Relaxed structures: WSe2 on GaS

In the stack, the two sheets are strained by up to about 3% to share a cell.

The stack (Ga26S26Se32W16), relaxed in r2SCAN+rVV10:
100
Lattice="13.0539 0 0 -6.5269 11.305 0 0 0 25.4586" pbc="T T F"
S 7.534 0.287 7.023
S 4.019 1.158 7.023
S 0.502 2.027 7.022
S 10.041 2.901 7.023
S 6.527 3.768 7.019
S 3.01 4.636 7.022
S -0.498 5.51 7.025
S 9.038 6.381 7.022
S 5.522 7.246 7.022
S 2.005 8.118 7.025
S -1.505 8.982 7.025
S -5.022 9.856 7.022
S 4.52 10.726 7.022
Ga 0 -0.001 8.079
Ga 9.542 0.871 8.08
Ga 6.028 1.739 8.078
Ga 2.51 2.606 8.079
Ga -1.003 3.481 8.079
Ga 8.534 4.352 8.078
Ga 5.019 5.216 8.078
Ga 1.508 6.088 8.083
Ga -2.008 6.956 8.084
Ga 7.529 7.828 8.08
Ga 4.014 8.696 8.08
Ga 0.502 9.566 8.084
Ga -3.012 10.432 8.08
Ga 9.535 0.871 10.519
Ga 6.027 1.741 10.519
Ga 2.515 2.608 10.517
Ga -1.005 3.484 10.519
Ga 8.532 4.351 10.517
Ga 5.024 5.217 10.518
Ga 1.509 6.089 10.523
Ga -2.008 6.959 10.524
Ga 7.53 7.824 10.52
Ga 4.014 8.693 10.522
Ga 0.502 9.565 10.526
Ga -3.01 10.432 10.522
Ga 6.525 11.302 10.516
S 7.529 0.292 11.58
S 4.019 1.154 11.574
S 0.504 2.028 11.559
S 10.04 2.906 11.57
S 6.528 3.769 11.58
S 3.018 4.635 11.573
S -0.494 5.512 11.576
S 9.037 6.378 11.579
S 5.521 7.245 11.58
S 2.007 8.119 11.583
S -1.506 8.982 11.584
S -5.026 9.85 11.57
S 4.512 10.729 11.568
Se 10.102 2.046 15.114
Se 0.307 2.055 15.123
Se 3.569 2.061 15.111
Se 6.836 2.053 15.102
Se -1.327 4.874 15.11
Se 1.934 4.881 15.109
Se 5.203 4.881 15.101
Se 8.469 4.877 15.102
Se -2.954 7.709 15.102
Se 0.306 7.705 15.101
Se 3.575 7.706 15.103
Se 6.842 7.709 15.105
Se -4.582 10.54 15.115
Se -1.321 10.538 15.101
Se 1.947 10.529 15.104
Se 5.214 10.532 15.116
W 0.313 0.171 16.801
W 3.576 0.174 16.792
W 6.839 0.169 16.786
W 10.101 0.165 16.793
W -1.325 2.995 16.799
W 1.94 3 16.797
W 5.206 2.998 16.788
W 8.467 2.994 16.789
W -2.955 5.823 16.788
W 0.305 5.823 16.789
W 3.572 5.823 16.787
W 6.837 5.822 16.785
W -4.583 8.65 16.79
W 1.942 8.647 16.786
W 5.207 8.646 16.79
W -1.323 8.65 16.785
Se 0.31 2.056 18.481
Se 3.575 2.056 18.474
Se 6.836 2.053 18.47
Se 10.096 2.052 18.475
Se -1.325 4.883 18.474
Se 1.941 4.885 18.472
Se 5.205 4.882 18.469
Se 8.467 4.881 18.468
Se -2.952 7.707 18.471
Se 0.308 7.708 18.468
Se 3.573 7.705 18.471
Se 6.838 7.704 18.47
Se -4.581 10.532 18.476
Se -1.319 10.533 18.469
Se 1.94 10.53 18.471
Se 5.205 10.529 18.476
